Relaxed point defects in Mg6GaO8 (Fm-3m)

Each is one defect in a periodic cell, named by the atoms that it adds and removes. Nearby atoms may have rearranged, and its site needn't be the most stable one. Unless it was free, the lattice is the bulk crystal's, which may come from another functional.

One O vacancy (Ga6Mg36O47, net moment 4 μB), relaxed in r2SCAN:
89
Lattice="8.3999 -4.1999 4.1999 8.3999 4.1999 -4.1999 -4.1999 4.1999 8.3999" pbc="T T T"
O 8.473 4.203 -2.291
Mg 4.189 2.091 -2.091
O 6.305 2.107 -2.107
Mg 8.404 2.106 -2.106
O 10.496 2.138 -2.138
O 6.432 0.002 -0.002
Ga 8.397 0.002 -0.002
O 10.379 0.003 -0.003
O 14.756 0.004 -0.004
Ga 16.624 0.004 -0.004
O 8.411 1.97 -0.007
Mg 6.297 2.096 -0.006
Mg 10.506 2.091 0.026
O 4.16 2.23 -0.004
O 12.586 2.241 -0.005
O 6.178 4.197 -0.008
Mg 6.324 6.277 -0.036
O 8.413 -0.003 1.966
O 4.21 4.207 1.967
Mg 4.186 -2.085 2.085
O 6.304 -2.101 2.101
Mg 8.405 -2.1 2.1
O 10.5 -2.132 2.132
Mg 6.296 0 2.092
Mg 10.511 0.032 2.086
Mg 14.674 -0.002 2.096
O 2.104 2.069 2.062
Mg 4.196 2.089 2.085
O 6.298 2.086 2.085
Mg 8.406 2.098 2.1
O 10.507 2.11 2.103
Mg 12.606 2.112 2.104
Mg 2.124 4.236 2.123
Mg 6.308 4.168 2.072
O 6.304 6.338 2.131
O 4.155 0 2.222
O 12.59 0.002 2.237
O 8.393 4.203 2.235
Mg 2.053 0.006 2.318
O 8.477 -2.283 4.193
Mg 6.273 -2.096 4.191
Mg 10.458 -1.872 4.198
Ga 4.204 0.003 4.206
O 6.169 -0.008 4.185
Ga 12.612 0.018 4.202
O 10.636 0.075 4.206
O 4.193 1.965 4.197
O 12.631 1.989 4.201
Mg 2.108 2.128 4.232
Mg 6.303 2.081 4.191
Mg 10.519 2.127 4.2
O 0.01 2.233 4.193
O 8.414 2.226 4.196
O 6.424 4.134 4.19
O 1.978 4.208 4.203
Ga 8.404 4.194 4.197
O 10.369 4.215 4.208
Mg 6.253 6.081 4.194
O 4.274 6.491 4.197
O 2.224 0.01 4.266
O 4.214 0.004 6.174
O -0.04 4.204 6.169
O 8.386 4.205 6.158
O 6.319 -2.114 6.274
Mg 8.412 -2.098 6.285
Mg 2.103 0.009 6.319
Mg 6.319 0 6.273
Mg -0.004 2.115 6.311
O 2.098 2.115 6.314
Mg 4.206 2.1 6.302
O 6.307 2.097 6.29
Mg 8.406 2.096 6.288
O 10.519 2.125 6.314
Mg 12.612 2.115 6.298
Mg 2.097 4.206 6.304
Mg 6.306 4.174 6.308
Mg 10.473 4.209 6.296
O 8.431 -0.002 6.411
O 4.211 4.207 6.43
O 6.436 -0.006 8.324
Ga 8.412 -0.002 8.382
O -0.045 1.978 8.399
O 8.391 1.963 8.397
Mg 2.096 2.108 8.4
Mg 6.312 2.114 8.368
Mg 10.474 2.104 8.402
O 4.213 2.234 8.403
Mg 6.258 0.002 10.272
O 4.277 0.007 10.682
